Relaxed structures from a DFT study of Nb at the Σ3 (112)[1-10] symmetric tilt grain boundary in bcc Mo

They can include metastable forms and reference structures, such as a clean host or a free molecule. Learned potentials proposed many of the starting structures, and made any amorphous part.

A periodic cell (Mo119Nb), relaxed in r2SCAN with the first 18 atoms held:
120
Lattice="8.9117 0 0 4.4559 8.186 0 0 0 25.8702" pbc="T T T"
Mo 2.228 0.467 0
Mo 6.684 0.467 0
Mo 2.228 3.196 0
Mo 6.684 3.196 0
Mo 6.684 5.924 0
Mo 11.14 5.924 0
Mo 4.456 2.271 1.358
Mo 8.912 2.271 1.358
Mo 4.456 5 1.358
Mo 8.912 5 1.358
Mo 4.456 7.728 1.358
Mo 8.912 7.728 1.358
Mo 4.456 2.271 24.513
Mo 8.912 2.271 24.513
Mo 4.456 5 24.513
Mo 8.912 5 24.513
Mo 4.456 7.728 24.513
Mo 8.912 7.728 24.513
Mo 2.227 1.372 2.61
Mo 6.683 1.372 2.61
Mo 6.683 4.1 2.609
Mo 11.139 4.1 2.609
Mo 6.683 6.83 2.61
Mo 11.139 6.83 2.61
Mo 4.453 0.448 3.894
Mo 8.909 0.448 3.896
Mo 4.453 3.176 3.895
Mo 8.909 3.177 3.894
Mo 4.453 5.904 3.895
Mo 8.909 5.904 3.895
Mo 2.223 2.27 5.174
Mo 6.679 2.27 5.174
Mo 6.679 5.001 5.175
Mo 11.136 5.001 5.175
Mo 6.679 7.728 5.176
Mo 11.136 7.728 5.176
Mo 4.452 1.364 6.465
Mo 8.908 1.367 6.46
Mo 4.452 4.092 6.466
Mo 8.908 4.093 6.462
Mo 4.452 6.825 6.468
Mo 8.908 6.823 6.463
Mo 2.227 0.459 7.753
Mo 6.678 0.459 7.753
Mo 2.223 3.19 7.75
Mo 6.681 3.19 7.75
Mo 6.681 5.913 7.753
Mo 11.134 5.913 7.753
Mo 4.45 2.279 9.039
Mo 8.906 2.284 9.035
Mo 4.45 5.008 9.034
Mo 8.906 5.013 9.027
Mo 4.45 7.732 9.022
Mo 8.906 7.735 9.033
Mo 2.233 1.364 10.313
Mo 6.664 1.363 10.313
Mo 6.676 4.085 10.319
Mo 11.132 4.085 10.319
Mo 6.679 6.811 10.322
Mo 11.13 6.811 10.323
Mo 4.447 0.464 11.579
Nb 8.903 0.473 11.605
Mo 4.447 3.196 11.575
Mo 8.903 3.225 11.569
Mo 4.447 5.895 11.575
Mo 8.903 5.914 11.567
Mo 6.662 2.26 12.95
Mo 6.675 4.988 12.942
Mo 11.127 4.988 12.942
Mo 2.229 2.26 12.95
Mo 6.704 7.712 12.951
Mo 11.098 7.712 12.95
Mo 4.446 0.446 14.304
Mo 8.901 0.443 14.345
Mo 4.445 3.18 14.294
Mo 8.902 3.163 14.29
Mo 4.446 5.915 14.291
Mo 8.901 5.898 14.296
Mo 2.225 1.35 15.557
Mo 6.669 1.351 15.557
Mo 2.219 4.079 15.552
Mo 6.675 4.079 15.552
Mo 6.679 6.801 15.559
Mo 11.127 6.801 15.559
Mo 4.449 2.275 16.837
Mo 8.905 2.28 16.843
Mo 4.449 5.003 16.837
Mo 8.905 4.999 16.838
Mo 4.449 7.732 16.838
Mo 8.905 7.728 16.841
Mo 2.223 0.452 18.12
Mo 6.678 0.452 18.12
Mo 2.223 3.18 18.118
Mo 6.678 3.18 18.118
Mo 6.677 5.909 18.117
Mo 11.136 5.909 18.118
Mo 4.451 1.359 19.408
Mo 8.907 1.359 19.407
Mo 4.451 4.088 19.407
Mo 8.906 4.09 19.409
Mo 4.451 6.816 19.41
Mo 8.907 6.816 19.407
Mo 2.223 2.268 20.698
Mo 6.679 2.268 20.697
Mo 6.68 4.996 20.698
Mo 11.135 4.995 20.698
Mo 6.679 7.725 20.698
Mo 11.135 7.725 20.698
Mo 4.452 0.445 21.976
Mo 8.908 0.445 21.977
Mo 4.452 3.173 21.976
Mo 8.908 3.172 21.976
Mo 4.452 5.902 21.976
Mo 8.908 5.902 21.976
Mo 2.227 1.37 23.262
Mo 6.683 1.37 23.261
Mo 6.683 4.099 23.261
Mo 11.138 4.099 23.261
Mo 6.683 6.827 23.261
Mo 11.139 6.827 23.261

A periodic cell (Mo119Nb), relaxed in r2SCAN with the first 18 atoms held:
120
Lattice="8.9117 0 0 4.4559 8.186 0 0 0 25.8702" pbc="T T T"
Mo 2.228 0.467 0
Mo 6.684 0.467 0
Mo 2.228 3.196 0
Mo 6.684 3.196 0
Mo 6.684 5.924 0
Mo 11.14 5.924 0
Mo 4.456 2.271 1.358
Mo 8.912 2.271 1.358
Mo 4.456 5 1.358
Mo 8.912 5 1.358
Mo 4.456 7.728 1.358
Mo 8.912 7.728 1.358
Mo 4.456 2.271 24.513
Mo 8.912 2.271 24.513
Mo 4.456 5 24.513
Mo 8.912 5 24.513
Mo 4.456 7.728 24.513
Mo 8.912 7.728 24.513
Mo 2.227 1.371 2.61
Mo 6.683 1.371 2.61
Mo 6.683 4.1 2.61
Mo 11.139 4.1 2.61
Mo 6.683 6.829 2.61
Mo 11.139 6.829 2.61
Mo 4.453 0.447 3.895
Mo 8.909 0.447 3.894
Mo 4.453 3.175 3.895
Mo 8.909 3.175 3.894
Mo 4.453 5.903 3.894
Mo 8.909 5.903 3.894
Mo 2.224 2.269 5.175
Mo 6.679 2.269 5.175
Mo 6.679 4.998 5.174
Mo 11.135 4.999 5.174
Mo 6.68 7.725 5.174
Mo 11.135 7.726 5.175
Mo 4.452 1.363 6.464
Mo 8.908 1.363 6.464
Mo 4.452 4.091 6.463
Mo 8.908 4.091 6.463
Mo 4.453 6.823 6.463
Mo 8.907 6.822 6.463
Mo 2.224 3.188 7.75
Mo 2.224 0.459 7.758
Mo 6.68 0.456 7.753
Mo 6.68 3.185 7.754
Mo 6.68 5.913 7.756
Mo 11.136 5.914 7.751
Mo 4.453 2.28 9.032
Mo 8.903 2.28 9.032
Mo 4.448 5.012 9.029
Mo 8.909 5.011 9.028
Mo 4.448 7.734 9.033
Mo 8.909 7.734 9.034
Mo 2.22 1.347 10.303
Mo 6.677 1.349 10.319
Mo 6.676 4.08 10.325
Mo 11.132 4.083 10.316
Mo 6.677 6.806 10.319
Mo 11.132 6.811 10.316
Mo 4.449 0.45 11.572
Mo 8.901 0.45 11.573
Mo 4.464 3.194 11.563
Mo 8.886 3.194 11.564
Mo 4.446 5.914 11.574
Mo 8.905 5.914 11.574
Nb 2.218 2.251 12.937
Mo 6.673 2.255 12.938
Mo 6.673 4.987 12.938
Mo 11.129 5.014 12.938
Mo 6.673 7.682 12.938
Mo 11.129 7.719 12.938
Mo 4.448 0.445 14.3
Mo 8.9 0.445 14.299
Mo 4.463 3.188 14.308
Mo 8.885 3.188 14.308
Mo 4.444 5.908 14.298
Mo 8.903 5.908 14.297
Mo 6.675 4.077 15.548
Mo 2.219 1.344 15.57
Mo 6.675 1.346 15.554
Mo 11.131 4.08 15.556
Mo 6.675 6.802 15.554
Mo 11.131 6.808 15.557
Mo 4.453 2.276 16.841
Mo 8.902 2.276 16.84
Mo 4.448 5.008 16.844
Mo 8.908 5.008 16.844
Mo 4.447 7.731 16.84
Mo 8.908 7.731 16.839
Mo 2.223 0.455 18.114
Mo 6.679 0.452 18.119
Mo 2.223 3.184 18.122
Mo 6.679 3.181 18.118
Mo 6.679 5.909 18.116
Mo 11.134 5.91 18.12
Mo 4.451 1.36 19.408
Mo 8.908 1.361 19.408
Mo 4.451 4.089 19.409
Mo 8.907 4.089 19.408
Mo 4.452 6.82 19.409
Mo 8.906 6.82 19.409
Mo 2.224 2.268 20.697
Mo 6.68 2.269 20.698
Mo 6.68 4.997 20.698
Mo 11.135 4.998 20.698
Mo 6.679 7.724 20.699
Mo 11.135 7.725 20.698
Mo 4.453 0.445 21.976
Mo 8.908 0.445 21.977
Mo 4.453 3.173 21.976
Mo 8.909 3.173 21.977
Mo 4.453 5.901 21.977
Mo 8.908 5.902 21.977
Mo 2.227 1.37 23.261
Mo 6.683 1.37 23.261
Mo 6.683 4.098 23.262
Mo 11.139 4.098 23.261
Mo 6.683 6.828 23.261
Mo 11.139 6.827 23.262

A periodic cell (Mo119Nb), relaxed in r2SCAN with the first 18 atoms held:
120
Lattice="8.9117 0 0 4.4559 8.186 0 0 0 25.8702" pbc="T T T"
Mo 2.228 0.467 0
Mo 6.684 0.467 0
Mo 2.228 3.196 0
Mo 6.684 3.196 0
Mo 6.684 5.924 0
Mo 11.14 5.924 0
Mo 4.456 2.271 1.358
Mo 8.912 2.271 1.358
Mo 4.456 5 1.358
Mo 8.912 5 1.358
Mo 4.456 7.728 1.358
Mo 8.912 7.728 1.358
Mo 4.456 2.271 24.513
Mo 8.912 2.271 24.513
Mo 4.456 5 24.513
Mo 8.912 5 24.513
Mo 4.456 7.728 24.513
Mo 8.912 7.728 24.513
Mo 2.227 1.37 2.611
Mo 6.683 1.371 2.61
Mo 6.683 4.099 2.61
Mo 11.139 4.1 2.609
Mo 6.683 6.827 2.609
Mo 11.139 6.828 2.61
Mo 4.453 0.444 3.896
Mo 8.91 0.444 3.896
Mo 4.454 3.173 3.894
Mo 8.91 3.173 3.895
Mo 4.454 5.903 3.895
Mo 8.909 5.903 3.895
Mo 2.224 2.268 5.171
Mo 6.68 2.266 5.177
Mo 6.68 4.994 5.177
Mo 11.136 4.996 5.173
Mo 6.68 7.725 5.178
Mo 11.136 7.723 5.175
Mo 4.456 1.36 6.464
Mo 8.906 1.36 6.464
Mo 4.452 4.09 6.462
Mo 8.91 4.09 6.462
Mo 4.451 6.815 6.464
Mo 8.911 6.814 6.464
Mo 2.225 0.448 7.739
Mo 6.682 0.446 7.754
Mo 2.226 3.184 7.751
Mo 6.681 3.18 7.76
Mo 6.681 5.906 7.755
Mo 11.137 5.909 7.751
Mo 4.468 2.279 9.029
Mo 8.891 2.28 9.029
Mo 4.453 5.002 9.036
Mo 8.907 5.002 9.036
Mo 4.446 7.726 9.036
Mo 8.913 7.726 9.036
Nb 2.222 1.345 10.329
Mo 6.678 1.349 10.326
Mo 6.678 4.084 10.328
Mo 11.134 4.093 10.323
Mo 6.678 6.787 10.325
Mo 11.134 6.796 10.319
Mo 4.469 0.441 11.591
Mo 8.885 0.441 11.59
Mo 4.455 3.186 11.584
Mo 8.899 3.186 11.584
Mo 4.449 5.907 11.582
Mo 8.905 5.907 11.582
Mo 6.675 2.265 12.947
Mo 6.675 4.99 12.947
Mo 11.131 4.989 12.942
Mo 6.675 7.716 12.949
Mo 11.131 7.718 12.934
Mo 2.219 2.265 12.96
Mo 4.446 0.46 14.306
Mo 8.904 0.461 14.306
Mo 4.45 3.188 14.303
Mo 8.9 3.188 14.303
Mo 4.446 5.915 14.298
Mo 8.904 5.915 14.298
Mo 2.221 1.358 15.561
Mo 6.677 1.356 15.553
Mo 6.677 4.087 15.553
Mo 11.133 4.087 15.553
Mo 6.677 6.816 15.552
Mo 11.132 6.815 15.551
Mo 4.451 2.284 16.84
Mo 8.906 2.284 16.84
Mo 4.451 5.012 16.839
Mo 8.907 5.012 16.839
Mo 4.451 7.739 16.838
Mo 8.907 7.739 16.838
Mo 2.224 0.458 18.117
Mo 6.68 0.458 18.117
Mo 2.224 3.187 18.119
Mo 6.68 3.186 18.117
Mo 6.68 5.916 18.117
Mo 11.136 5.915 18.117
Mo 4.452 1.365 19.408
Mo 8.908 1.365 19.408
Mo 4.452 4.094 19.408
Mo 8.908 4.094 19.407
Mo 4.452 6.822 19.408
Mo 8.908 6.822 19.407
Mo 2.224 2.272 20.697
Mo 6.68 2.272 20.697
Mo 6.68 5 20.697
Mo 11.136 5 20.697
Mo 6.68 7.729 20.697
Mo 11.136 7.729 20.697
Mo 4.453 0.447 21.976
Mo 8.909 0.447 21.976
Mo 4.453 3.176 21.976
Mo 8.909 3.176 21.976
Mo 4.453 5.905 21.975
Mo 8.909 5.905 21.975
Mo 2.227 1.371 23.261
Mo 6.683 1.371 23.261
Mo 6.683 4.1 23.261
Mo 11.139 4.1 23.261
Mo 6.683 6.829 23.261
Mo 11.139 6.829 23.261

A slab (Mo119Nb), relaxed in r2SCAN with the first 18 atoms held:
120
Lattice="8.9117 0 0 4.4559 8.186 0 0 0 37.14" pbc="T T F"
Mo 4.454 2.361 16.59
Mo 8.91 2.361 16.59
Mo 4.454 5.09 16.59
Mo 8.91 5.09 16.59
Mo 4.454 7.818 16.59
Mo 8.91 7.818 16.59
Mo 2.226 0.507 17.919
Mo 6.682 0.507 17.919
Mo 2.226 3.236 17.919
Mo 6.682 3.236 17.919
Mo 6.682 5.965 17.919
Mo 11.138 5.965 17.919
Mo 4.454 2.205 19.281
Mo 8.91 2.205 19.281
Mo 4.454 4.934 19.281
Mo 8.91 4.934 19.281
Mo 4.454 7.663 19.281
Mo 8.91 7.663 19.281
Mo 4.452 0.482 6.511
Mo 8.908 0.482 6.511
Mo 4.452 3.211 6.511
Mo 8.908 3.211 6.511
Mo 4.452 5.939 6.511
Mo 8.908 5.939 6.511
Mo 2.224 1.407 7.585
Mo 6.68 1.407 7.585
Mo 6.68 4.135 7.585
Mo 11.136 4.135 7.585
Mo 6.68 6.864 7.585
Mo 11.136 6.864 7.585
Mo 4.454 2.392 8.878
Mo 8.91 2.392 8.878
Mo 4.454 5.12 8.878
Mo 8.91 5.12 8.878
Mo 4.454 7.849 8.878
Mo 8.91 7.849 8.878
Mo 2.226 0.546 10.158
Mo 6.682 0.546 10.158
Mo 2.226 3.275 10.158
Mo 6.682 3.275 10.158
Mo 6.682 6.004 10.158
Mo 11.138 6.004 10.158
Mo 4.454 1.45 11.486
Mo 8.91 1.45 11.486
Mo 4.454 4.179 11.486
Mo 8.91 4.179 11.486
Mo 4.454 6.907 11.486
Mo 8.91 6.907 11.486
Mo 2.226 2.341 12.752
Mo 6.682 2.341 12.752
Mo 6.682 5.07 12.752
Mo 11.138 5.07 12.752
Mo 6.682 7.798 12.752
Mo 11.138 7.798 12.752
Mo 4.454 0.536 14.034
Mo 8.91 0.536 14.034
Mo 4.454 3.264 14.034
Mo 8.91 3.264 14.034
Mo 4.454 5.993 14.034
Mo 8.91 5.993 14.034
Mo 2.226 1.451 15.311
Mo 6.682 1.451 15.311
Mo 6.682 4.18 15.311
Mo 11.138 4.18 15.311
Mo 6.682 6.908 15.311
Mo 11.138 6.908 15.311
Mo 2.226 1.326 20.533
Mo 6.682 1.326 20.534
Mo 2.226 4.054 20.534
Mo 6.682 4.054 20.533
Mo 6.682 6.784 20.534
Mo 11.138 6.783 20.534
Mo 4.455 0.399 21.831
Mo 8.911 0.399 21.832
Mo 4.455 3.127 21.832
Mo 8.911 3.127 21.832
Mo 4.455 5.856 21.831
Mo 8.911 5.855 21.831
Mo 2.228 2.227 23.106
Mo 6.684 2.228 23.103
Mo 6.684 4.957 23.104
Mo 11.139 4.957 23.103
Mo 6.684 7.684 23.102
Mo 11.139 7.684 23.103
Mo 4.455 1.305 24.399
Mo 8.913 1.305 24.399
Mo 4.456 4.033 24.397
Mo 8.913 4.033 24.397
Mo 4.457 6.764 24.397
Mo 8.912 6.764 24.397
Mo 2.229 0.414 25.67
Mo 6.684 0.41 25.659
Mo 2.228 3.14 25.659
Mo 6.684 3.137 25.662
Mo 6.684 5.867 25.661
Mo 11.14 5.864 25.662
Mo 4.457 2.235 26.986
Mo 8.911 2.236 26.985
Mo 4.454 4.965 26.984
Mo 8.914 4.965 26.983
Mo 4.454 7.691 26.986
Mo 8.914 7.691 26.986
Mo 2.228 1.349 28.262
Mo 6.685 1.347 28.262
Mo 2.229 4.066 28.278
Mo 6.685 4.082 28.265
Mo 6.685 6.806 28.262
Mo 11.14 6.811 28.262
Mo 4.471 3.105 29.545
Mo 8.897 3.106 29.545
Mo 4.449 0.376 29.555
Mo 8.919 0.375 29.555
Mo 4.452 5.829 29.554
Mo 8.916 5.829 29.554
Mo 6.685 2.157 30.637
Mo 6.685 4.9 30.632
Mo 11.141 4.92 30.632
Mo 6.685 7.605 30.631
Mo 11.141 7.655 30.633
Nb 2.229 2.164 30.758

A slab (Mo119Nb), relaxed in r2SCAN with the first 18 atoms held:
120
Lattice="8.9117 0 0 4.4559 8.186 0 0 0 37.14" pbc="T T F"
Mo 4.454 2.361 16.59
Mo 8.91 2.361 16.59
Mo 4.454 5.09 16.59
Mo 8.91 5.09 16.59
Mo 4.454 7.818 16.59
Mo 8.91 7.818 16.59
Mo 2.226 0.507 17.919
Mo 6.682 0.507 17.919
Mo 2.226 3.236 17.919
Mo 6.682 3.236 17.919
Mo 6.682 5.965 17.919
Mo 11.138 5.965 17.919
Mo 4.454 2.205 19.281
Mo 8.91 2.205 19.281
Mo 4.454 4.934 19.281
Mo 8.91 4.934 19.281
Mo 4.454 7.663 19.281
Mo 8.91 7.663 19.281
Mo 4.452 0.481 6.513
Mo 8.908 0.481 6.513
Mo 4.452 3.209 6.513
Mo 8.908 3.209 6.513
Mo 4.452 5.938 6.513
Mo 8.908 5.938 6.513
Mo 2.224 1.406 7.587
Mo 6.68 1.406 7.587
Mo 6.68 4.134 7.587
Mo 11.136 4.134 7.587
Mo 6.68 6.863 7.587
Mo 11.136 6.863 7.587
Mo 4.454 2.391 8.88
Mo 8.91 2.391 8.88
Mo 4.454 5.12 8.88
Mo 8.91 5.12 8.88
Mo 4.454 7.848 8.88
Mo 8.91 7.848 8.88
Mo 2.226 0.546 10.159
Mo 6.682 0.546 10.159
Mo 2.226 3.274 10.159
Mo 6.682 3.274 10.159
Mo 6.682 6.003 10.159
Mo 11.138 6.003 10.159
Mo 4.454 1.45 11.487
Mo 8.91 1.45 11.487
Mo 4.454 4.178 11.487
Mo 8.91 4.178 11.487
Mo 4.454 6.907 11.487
Mo 8.91 6.907 11.487
Mo 2.226 2.341 12.753
Mo 6.682 2.341 12.753
Mo 6.682 5.069 12.753
Mo 11.138 5.069 12.752
Mo 6.682 7.798 12.753
Mo 11.138 7.798 12.752
Mo 4.454 0.536 14.035
Mo 8.91 0.536 14.035
Mo 4.454 3.264 14.035
Mo 8.91 3.264 14.035
Mo 4.454 5.993 14.035
Mo 8.91 5.993 14.035
Mo 2.226 1.451 15.311
Mo 6.682 1.451 15.311
Mo 6.682 4.179 15.311
Mo 11.138 4.179 15.311
Mo 6.682 6.908 15.311
Mo 11.138 6.908 15.311
Mo 2.227 1.326 20.534
Mo 6.683 1.326 20.534
Mo 2.227 4.054 20.532
Mo 6.683 4.054 20.532
Mo 6.682 6.783 20.533
Mo 11.139 6.784 20.533
Mo 4.455 0.398 21.831
Mo 8.911 0.398 21.833
Mo 4.455 3.127 21.831
Mo 8.911 3.128 21.831
Mo 4.455 5.855 21.83
Mo 8.911 5.856 21.831
Mo 2.228 2.227 23.102
Mo 6.684 2.227 23.102
Mo 6.683 4.958 23.103
Mo 11.141 4.957 23.103
Mo 6.684 7.685 23.104
Mo 11.14 7.685 23.103
Mo 4.457 1.304 24.396
Mo 8.913 1.306 24.395
Mo 4.457 4.034 24.397
Mo 8.913 4.033 24.394
Mo 4.457 6.764 24.403
Mo 8.913 6.761 24.395
Mo 2.231 0.41 25.66
Mo 6.683 0.41 25.66
Mo 2.228 3.138 25.657
Mo 6.687 3.139 25.657
Mo 6.687 5.865 25.66
Mo 11.139 5.865 25.66
Mo 4.457 2.235 26.986
Mo 8.913 2.233 26.988
Mo 4.457 4.963 26.986
Mo 8.913 4.961 26.982
Mo 4.457 7.687 26.978
Mo 8.913 7.688 26.981
Mo 2.232 1.353 28.265
Mo 6.684 1.353 28.265
Mo 2.231 4.08 28.261
Mo 6.685 4.079 28.261
Mo 6.688 6.809 28.268
Mo 11.139 6.809 28.268
Mo 4.458 0.367 29.543
Nb 8.914 0.381 29.616
Mo 4.458 3.107 29.551
Mo 8.913 3.127 29.563
Mo 4.458 5.822 29.557
Mo 8.913 5.803 29.552
Mo 2.254 2.189 30.635
Mo 6.662 2.19 30.635
Mo 6.688 4.907 30.641
Mo 11.14 4.907 30.641
Mo 6.766 7.605 30.654
Mo 11.062 7.603 30.653

A slab (Mo119Nb), relaxed in r2SCAN with the first 18 atoms held:
120
Lattice="8.9117 0 0 4.4559 8.186 0 0 0 37.14" pbc="T T F"
Mo 4.454 2.361 16.59
Mo 8.91 2.361 16.59
Mo 4.454 5.09 16.59
Mo 8.91 5.09 16.59
Mo 4.454 7.818 16.59
Mo 8.91 7.818 16.59
Mo 2.226 0.507 17.919
Mo 6.682 0.507 17.919
Mo 2.226 3.236 17.919
Mo 6.682 3.236 17.919
Mo 6.682 5.965 17.919
Mo 11.138 5.965 17.919
Mo 4.454 2.205 19.281
Mo 8.91 2.205 19.281
Mo 4.454 4.934 19.281
Mo 8.91 4.934 19.281
Mo 4.454 7.663 19.281
Mo 8.91 7.663 19.281
Mo 4.452 0.481 6.513
Mo 8.908 0.481 6.513
Mo 4.452 3.21 6.513
Mo 8.908 3.21 6.513
Mo 4.452 5.939 6.513
Mo 8.908 5.939 6.513
Mo 2.224 1.406 7.587
Mo 6.68 1.406 7.587
Mo 6.68 4.135 7.587
Mo 11.136 4.135 7.587
Mo 6.68 6.864 7.587
Mo 11.136 6.864 7.587
Mo 4.454 2.392 8.88
Mo 8.91 2.392 8.88
Mo 4.454 5.12 8.88
Mo 8.91 5.12 8.88
Mo 4.454 7.849 8.88
Mo 8.91 7.849 8.88
Mo 2.226 0.546 10.159
Mo 6.682 0.546 10.159
Mo 2.226 3.275 10.159
Mo 6.682 3.275 10.159
Mo 6.682 6.003 10.159
Mo 11.138 6.003 10.159
Mo 4.454 1.45 11.487
Mo 8.91 1.45 11.487
Mo 4.454 4.179 11.487
Mo 8.91 4.179 11.487
Mo 4.454 6.907 11.487
Mo 8.91 6.907 11.487
Mo 2.226 2.341 12.753
Mo 6.682 2.341 12.753
Mo 6.682 5.07 12.753
Mo 11.138 5.07 12.753
Mo 6.682 7.798 12.752
Mo 11.138 7.798 12.752
Mo 4.454 0.536 14.035
Mo 8.91 0.536 14.035
Mo 4.454 3.264 14.035
Mo 8.91 3.264 14.035
Mo 4.454 5.993 14.035
Mo 8.91 5.993 14.035
Mo 2.226 1.451 15.311
Mo 6.682 1.451 15.311
Mo 6.682 4.18 15.311
Mo 11.138 4.18 15.311
Mo 6.682 6.908 15.311
Mo 11.138 6.908 15.311
Mo 2.227 1.326 20.534
Mo 6.682 1.326 20.534
Mo 2.226 4.055 20.533
Mo 6.682 4.054 20.534
Mo 6.683 6.783 20.534
Mo 11.138 6.783 20.534
Mo 4.455 0.398 21.833
Mo 8.911 0.398 21.833
Mo 4.455 3.127 21.832
Mo 8.911 3.127 21.832
Mo 4.455 5.857 21.831
Mo 8.911 5.857 21.831
Mo 2.228 2.229 23.101
Mo 6.683 2.227 23.105
Mo 6.684 4.955 23.107
Mo 11.139 4.958 23.101
Mo 6.684 7.686 23.107
Mo 11.139 7.685 23.103
Mo 4.459 1.305 24.397
Mo 8.909 1.305 24.397
Mo 4.455 4.036 24.393
Mo 8.913 4.036 24.393
Mo 4.456 6.76 24.398
Mo 8.913 6.76 24.398
Mo 2.228 0.408 25.654
Mo 6.684 0.403 25.661
Mo 2.229 3.142 25.656
Mo 6.684 3.136 25.668
Mo 6.684 5.864 25.664
Mo 11.14 5.867 25.658
Mo 4.479 2.244 26.979
Mo 8.889 2.244 26.979
Mo 4.457 4.964 26.991
Mo 8.912 4.964 26.991
Mo 4.449 7.685 26.99
Mo 8.919 7.686 26.99
Nb 2.229 1.348 28.268
Mo 6.685 1.353 28.275
Mo 2.229 4.093 28.267
Mo 6.685 4.089 28.277
Mo 6.685 6.789 28.27
Mo 11.141 6.802 28.273
Mo 4.464 0.363 29.571
Mo 8.904 0.363 29.571
Mo 4.456 3.108 29.57
Mo 8.913 3.108 29.57
Mo 4.455 5.826 29.569
Mo 8.915 5.826 29.569
Mo 6.685 2.186 30.644
Mo 6.685 7.617 30.641
Mo 11.141 7.632 30.641
Mo 2.229 2.229 30.684
Mo 6.685 4.899 30.654
Mo 11.141 4.884 30.657
